Relaxed point defects in Sc5S7 (C2/m)

Each is one defect in a periodic cell, named by the atoms that it adds and removes. Nearby atoms may have rearranged, and its site needn't be the most stable one. Unless it was free, the lattice is the bulk crystal's, which may come from another functional.

One interstitial Mg atom (MgS42Sc30), relaxed in PBEsol with the lattice free:
73
Lattice="0 -10.652 0 -11.9226 0 -0.0243 8.6405 26.6301 -10.6261" pbc="T T T"
Sc 2.684 17.755 -10.608
Sc 2.684 21.325 -10.608
Sc 2.671 24.866 -10.629
Sc -3.277 16.096 -10.534
Sc -3.277 22.984 -10.534
S 4.444 15.983 -10.076
S -1.495 17.785 -10.112
S 4.441 19.54 -10.088
S -1.495 21.295 -10.112
S 4.444 23.098 -10.076
S -1.546 24.866 -10.147
Sc -0.205 12.445 -8.668
Sc -0.205 15.984 -8.668
Sc -0.203 19.54 -8.658
Sc 5.728 17.769 -8.633
Sc 5.728 21.312 -8.633
Sc 5.681 14.214 -8.541
S 1.626 14.214 -8.353
S -4.357 19.54 -8.407
S 1.628 10.666 -8.337
S -4.374 12.452 -8.333
S -4.374 15.977 -8.333
S 1.628 17.762 -8.337
S -1.391 7.107 -6.951
S -1.391 10.67 -6.951
S 4.593 8.888 -6.868
S 4.6 12.424 -6.869
S -1.36 14.214 -6.903
S 4.6 16.005 -6.869
Sc -3.12 8.888 -6.236
Sc -3.079 5.326 -6.14
Sc 2.874 7.119 -6.118
Sc 2.874 10.657 -6.118
Sc -3.079 12.45 -6.14
Sc 2.898 14.214 -6.145
S 1.329 5.313 -5.362
S 1.329 12.464 -5.362
S -4.636 3.562 -5.321
S -4.629 7.116 -5.339
S 1.303 8.888 -5.267
S -4.629 10.661 -5.339
Sc -0.258 7.011 -4.667
Sc -0.258 10.766 -4.667
Sc -6.182 1.776 -4.518
Sc -0.234 3.562 -4.505
Sc -6.182 5.349 -4.518
Sc -6.182 8.888 -4.518
S -7.902 0.014 -3.759
S -1.956 1.782 -3.754
S -7.893 3.562 -3.778
S -1.956 5.342 -3.754
S -7.902 7.11 -3.759
S -2.016 8.888 -3.845
S 1.058 -3.656 -2.302
S -4.927 -1.764 -2.29
Mg -0.239 -1.764 -2.289
S 1.058 0.129 -2.302
S -4.953 1.816 -2.284
S 1.096 3.562 -2.306
S -4.953 5.308 -2.284
Sc -8.947 -5.353 -1.979
Sc -3.164 -3.603 -1.958
Sc -8.93 -1.764 -1.981
Sc -3.164 0.076 -1.958
Sc -8.947 1.825 -1.979
Sc -3.071 3.562 -1.964
S -1.766 -8.861 -0.542
S -7.692 -7.09 -0.531
S -1.766 -5.318 -0.542
S -7.71 -3.544 -0.543
S -1.785 -1.764 -0.5
S -7.71 0.016 -0.543
Sc 0.011 -7.09 -0.039
